Relaxed structures from a DFT study of aniline adsorbed on Si(100)-(2×1), with one OH and one H on each dimer, and every OH on the same side of the row

They can include metastable forms and reference structures, such as a clean host or a free molecule. Learned potentials proposed many of the starting structures, and made any amorphous part.

A slab (C6H31NO4Si56), relaxed in r2SCAN+rVV10 with the first 32 atoms held:
98
Lattice="10.8715 0 0 0 10.8715 0 0 0 32" pbc="T T F"
H 0.806 0.806 5.006
H 6.239 0.804 5
H 1.912 1.912 5.006
H 7.35 1.914 5
H 3.524 3.524 5.006
H 8.957 3.522 5
H 4.63 4.63 5.006
H 10.068 4.632 5
H 0.804 6.239 5
H 6.242 6.242 5.006
H 7.348 7.348 5.006
H 1.914 7.35 5
H 3.522 8.957 5
H 8.959 8.959 5.006
H 4.632 10.068 5
H 10.066 10.066 5.006
Si 0 0 5.928
Si 5.436 0 5.928
Si 2.718 2.718 5.928
Si 8.154 2.718 5.928
Si 0 5.436 5.928
Si 5.436 5.436 5.928
Si 2.718 8.154 5.928
Si 8.154 8.154 5.928
Si 4.077 1.359 7.287
Si 9.513 1.359 7.287
Si 1.359 4.077 7.287
Si 6.795 4.077 7.287
Si 4.077 6.795 7.287
Si 9.513 6.795 7.287
Si 1.359 9.513 7.287
Si 6.795 9.513 7.287
Si 8.129 0.021 8.644
Si 5.453 2.689 8.643
Si 10.852 2.742 8.644
Si 8.18 5.422 8.643
Si 2.693 5.456 8.644
Si 0.014 8.128 8.645
Si 5.414 8.181 8.643
Si 2.746 10.856 8.644
Si 1.37 1.369 9.924
Si 4.066 4.063 9.92
Si 6.804 6.811 9.92
Si 9.498 9.503 9.926
Si 6.788 1.351 10.081
Si 9.521 4.085 10.077
Si 1.352 6.79 10.078
Si 4.084 9.522 10.081
Si 5.461 5.412 11.198
Si 0.026 10.844 11.21
Si 2.715 2.72 11.277
Si 8.14 8.164 11.283
Si 8.158 2.718 11.453
Si 0.004 5.433 11.496
Si 2.72 8.152 11.454
Si 5.443 10.866 11.505
Si 4.159 6.702 12.64
Si 9.596 1.272 12.653
Si 6.74 4.146 12.705
Si 9.442 6.862 12.742
Si 1.301 9.572 12.72
Si 4.014 1.425 12.752
Si 1.421 4.011 12.785
Si 6.843 9.438 12.809
Si 2.217 0.487 13.948
Si 0.475 2.168 13.937
Si 4.944 3.244 13.922
Si 3.247 4.968 13.944
Si 7.643 5.934 13.94
Si 10.378 8.659 13.941
Si 8.69 10.394 13.938
Si 5.876 7.596 13.966
H 5.353 2.936 15.324
H 8.003 5.542 15.338
H 10.747 8.311 15.347
H 2.55 0.103 15.352
O 8.341 0.066 15.491
O 10.703 2.431 15.462
O 2.876 5.472 15.484
O 5.215 7.814 15.46
H 8.92 0.784 15.78
H 3.429 6.202 15.793
H 0.387 2.905 16.087
H 5.7 8.394 16.112
H 5.826 1.007 16.376
H 7.168 9.987 16.779
C 5.154 0.647 17.147
H 3.916 2.391 17.11
N 6.439 9.46 17.258
C 4.077 1.418 17.563
C 5.382 10.27 17.723
H 6.836 8.873 17.978
C 3.214 0.954 18.549
C 4.513 9.799 18.708
H 2.377 1.56 18.874
H 4.679 8.821 19.147
C 3.438 10.576 19.116
H 2.772 10.2 19.883

A slab (C6H31NO4Si56), relaxed in r2SCAN+rVV10 with the first 32 atoms held:
98
Lattice="10.8715 0 0 0 10.8715 0 0 0 32" pbc="T T F"
H 0.806 0.806 5.006
H 6.239 0.804 5
H 1.912 1.912 5.006
H 7.35 1.914 5
H 3.524 3.524 5.006
H 8.957 3.522 5
H 4.63 4.63 5.006
H 10.068 4.632 5
H 0.804 6.239 5
H 6.242 6.242 5.006
H 7.348 7.348 5.006
H 1.914 7.35 5
H 3.522 8.957 5
H 8.959 8.959 5.006
H 4.632 10.068 5
H 10.066 10.066 5.006
Si 0 0 5.928
Si 5.436 0 5.928
Si 2.718 2.718 5.928
Si 8.154 2.718 5.928
Si 0 5.436 5.928
Si 5.436 5.436 5.928
Si 2.718 8.154 5.928
Si 8.154 8.154 5.928
Si 4.077 1.359 7.287
Si 9.513 1.359 7.287
Si 1.359 4.077 7.287
Si 6.795 4.077 7.287
Si 4.077 6.795 7.287
Si 9.513 6.795 7.287
Si 1.359 9.513 7.287
Si 6.795 9.513 7.287
Si 8.131 0.028 8.643
Si 5.463 2.702 8.644
Si 10.847 2.739 8.644
Si 8.171 5.408 8.643
Si 2.698 5.46 8.644
Si 0.026 8.14 8.643
Si 5.411 8.175 8.644
Si 2.732 10.846 8.645
Si 1.344 1.349 9.926
Si 4.087 4.088 9.924
Si 6.784 6.783 9.92
Si 9.521 9.529 9.921
Si 6.801 1.369 10.082
Si 9.506 4.07 10.081
Si 1.366 6.804 10.077
Si 4.069 9.509 10.078
Si 2.744 2.691 11.21
Si 8.178 8.131 11.2
Si 10.858 0.01 11.282
Si 5.433 5.439 11.276
Si 5.438 -0.001 11.455
Si 8.161 2.713 11.505
Si 0.003 5.437 11.453
Si 2.721 8.152 11.496
Si 6.877 9.423 12.644
Si 4.018 1.419 12.72
Si 1.442 3.991 12.652
Si 9.457 6.865 12.708
Si 1.287 9.582 12.742
Si 9.561 1.286 12.807
Si 6.731 4.145 12.751
Si 4.138 6.731 12.783
Si 2.223 0.507 13.94
Si 0.535 2.243 13.936
Si 4.933 3.207 13.948
Si 3.191 4.889 13.935
Si 7.66 5.963 13.924
Si 5.962 7.687 13.944
Si 10.359 8.654 13.942
Si 8.594 10.318 13.97
H 2.591 0.16 15.348
H 8.064 5.653 15.327
H 10.722 8.262 15.34
H 5.266 2.825 15.352
O 0.182 2.787 15.487
O 2.547 5.154 15.459
O 5.586 8.187 15.484
O 7.936 10.542 15.464
H 0.759 3.505 15.779
H 6.139 8.915 15.799
H 8.419 0.25 16.119
H 3.098 5.636 16.082
H 8.457 3.684 16.319
H 9.881 1.846 16.759
C 7.843 3.351 17.149
H 6.579 5.075 17.119
N 9.168 1.319 17.263
C 6.784 4.125 17.602
C 8.129 2.131 17.763
H 9.591 0.738 17.974
C 5.996 3.695 18.663
C 7.336 1.695 18.824
H 5.173 4.303 19.017
H 7.55 0.742 19.297
C 6.279 2.476 19.269
H 5.674 2.126 20.098

A slab (C6H31NO4Si56), relaxed in r2SCAN+rVV10 with the first 32 atoms held:
98
Lattice="10.8715 0 0 0 10.8715 0 0 0 32" pbc="T T F"
H 0.806 0.806 5.006
H 6.239 0.804 5
H 1.912 1.912 5.006
H 7.35 1.914 5
H 3.524 3.524 5.006
H 8.957 3.522 5
H 4.63 4.63 5.006
H 10.068 4.632 5
H 0.804 6.239 5
H 6.242 6.242 5.006
H 7.348 7.348 5.006
H 1.914 7.35 5
H 3.522 8.957 5
H 8.959 8.959 5.006
H 4.632 10.068 5
H 10.066 10.066 5.006
Si 0 0 5.928
Si 5.436 0 5.928
Si 2.718 2.718 5.928
Si 8.154 2.718 5.928
Si 0 5.436 5.928
Si 5.436 5.436 5.928
Si 2.718 8.154 5.928
Si 8.154 8.154 5.928
Si 4.077 1.359 7.287
Si 9.513 1.359 7.287
Si 1.359 4.077 7.287
Si 6.795 4.077 7.287
Si 4.077 6.795 7.287
Si 9.513 6.795 7.287
Si 1.359 9.513 7.287
Si 6.795 9.513 7.287
Si 8.128 0.022 8.644
Si 5.449 2.693 8.644
Si 10.853 2.742 8.644
Si 8.182 5.42 8.643
Si 2.693 5.457 8.646
Si 0.018 8.125 8.642
Si 5.413 8.181 8.643
Si 2.744 10.857 8.645
Si 1.37 1.371 9.927
Si 4.061 4.066 9.927
Si 6.803 6.809 9.917
Si 9.504 9.501 9.916
Si 6.783 1.355 10.077
Si 9.524 4.086 10.078
Si 1.353 6.79 10.083
Si 4.081 9.52 10.081
Si 5.461 5.415 11.203
Si 0.028 10.839 11.204
Si 2.707 2.725 11.288
Si 8.149 8.161 11.268
Si 8.159 2.716 11.446
Si 5.433 0 11.498
Si 0.011 5.431 11.504
Si 2.716 8.156 11.464
Si 9.592 1.262 12.634
Si 6.742 4.142 12.702
Si 4.158 6.705 12.655
Si 9.448 6.869 12.738
Si 1.299 9.581 12.729
Si 3.999 1.421 12.757
Si 1.412 4.004 12.81
Si 6.857 9.451 12.778
Si 4.961 3.223 13.926
Si 3.259 4.955 13.949
Si 7.65 5.932 13.933
Si 5.907 7.614 13.93
Si 10.371 8.668 13.942
Si 8.679 10.405 13.945
Si 2.196 0.503 13.97
Si 0.426 2.17 13.963
H 5.404 2.877 15.309
H 7.996 5.556 15.339
H 10.742 8.307 15.345
H 2.549 0.103 15.365
O 10.594 2.43 15.432
O 8.293 0.064 15.474
O 2.917 5.499 15.503
O 5.27 7.891 15.454
H 8.861 0.786 15.776
H 3.458 6.255 15.764
H 5.781 8.459 16.039
H 0.236 2.966 16.098
H 3.767 3.362 16.806
H 1.746 4.505 16.895
N 1.198 3.755 17.307
H 5.09 1.371 17.425
C 3.315 2.563 17.381
C 4.055 1.444 17.739
C 1.979 2.672 17.762
H 0.547 4.107 17.994
C 3.476 0.429 18.491
C 1.395 1.651 18.514
H 0.349 1.723 18.794
H 4.054 10.429 18.772
C 2.145 0.543 18.878
H 1.681 10.626 19.459

A slab (C6H31NO4Si56), relaxed in r2SCAN+rVV10 with the first 32 atoms held:
98
Lattice="10.8715 0 0 0 10.8715 0 0 0 32" pbc="T T F"
H 0.806 0.806 5.006
H 6.239 0.804 5
H 1.912 1.912 5.006
H 7.35 1.914 5
H 3.524 3.524 5.006
H 8.957 3.522 5
H 4.63 4.63 5.006
H 10.068 4.632 5
H 0.804 6.239 5
H 6.242 6.242 5.006
H 7.348 7.348 5.006
H 1.914 7.35 5
H 3.522 8.957 5
H 8.959 8.959 5.006
H 4.632 10.068 5
H 10.066 10.066 5.006
Si 0 0 5.928
Si 5.436 0 5.928
Si 2.718 2.718 5.928
Si 8.154 2.718 5.928
Si 0 5.436 5.928
Si 5.436 5.436 5.928
Si 2.718 8.154 5.928
Si 8.154 8.154 5.928
Si 4.077 1.359 7.287
Si 9.513 1.359 7.287
Si 1.359 4.077 7.287
Si 6.795 4.077 7.287
Si 4.077 6.795 7.287
Si 9.513 6.795 7.287
Si 1.359 9.513 7.287
Si 6.795 9.513 7.287
Si 8.132 0.025 8.645
Si 5.462 2.705 8.643
Si 10.847 2.74 8.643
Si 8.165 5.411 8.645
Si 2.697 5.461 8.645
Si 0.029 8.138 8.643
Si 5.412 8.174 8.645
Si 2.736 10.84 8.641
Si 1.348 1.343 9.913
Si 4.087 4.09 9.925
Si 6.778 6.783 9.93
Si 9.523 9.521 9.921
Si 6.8 1.369 10.079
Si 9.503 4.074 10.076
Si 1.366 6.805 10.081
Si 4.071 9.505 10.082
Si 2.746 2.68 11.196
Si 8.185 8.123 11.21
Si 10.864 0.007 11.269
Si 5.417 5.449 11.291
Si 5.438 0 11.455
Si 8.154 2.72 11.497
Si 0 5.435 11.452
Si 2.726 8.148 11.505
Si 1.44 3.976 12.622
Si 6.881 9.424 12.645
Si 4.019 1.421 12.719
Si 6.723 4.15 12.748
Si 9.454 6.85 12.728
Si 1.294 9.588 12.738
Si 9.576 1.3 12.779
Si 4.123 6.728 12.822
Si 2.217 0.522 13.935
Si 0.524 2.258 13.946
Si 4.927 3.215 13.946
Si 3.154 4.865 13.947
Si 5.971 7.69 13.946
Si 10.369 8.654 13.934
Si 8.623 10.333 13.93
Si 7.655 5.947 13.953
H 2.597 0.172 15.339
H 5.279 2.833 15.348
H 10.721 8.288 15.343
O 2.409 5.024 15.415
H 8.028 5.596 15.357
O 0.128 2.776 15.471
O 5.62 8.264 15.48
O 7.981 10.595 15.453
H 0.703 3.48 15.805
H 6.23 8.952 15.779
H 8.495 0.262 16.062
H 2.883 5.403 16.176
H 3.771 8.568 16.321
H 2.117 8.943 16.429
N 2.916 8.509 16.86
H 4.748 6.702 17.464
C 2.69 7.332 17.534
C 3.75 6.447 17.804
H 0.58 7.664 17.793
C 1.408 6.993 17.993
C 3.521 5.269 18.509
H 4.354 4.603 18.703
C 1.196 5.813 18.685
C 2.246 4.936 18.949
H 0.194 5.572 19.021
H 2.072 4.014 19.489
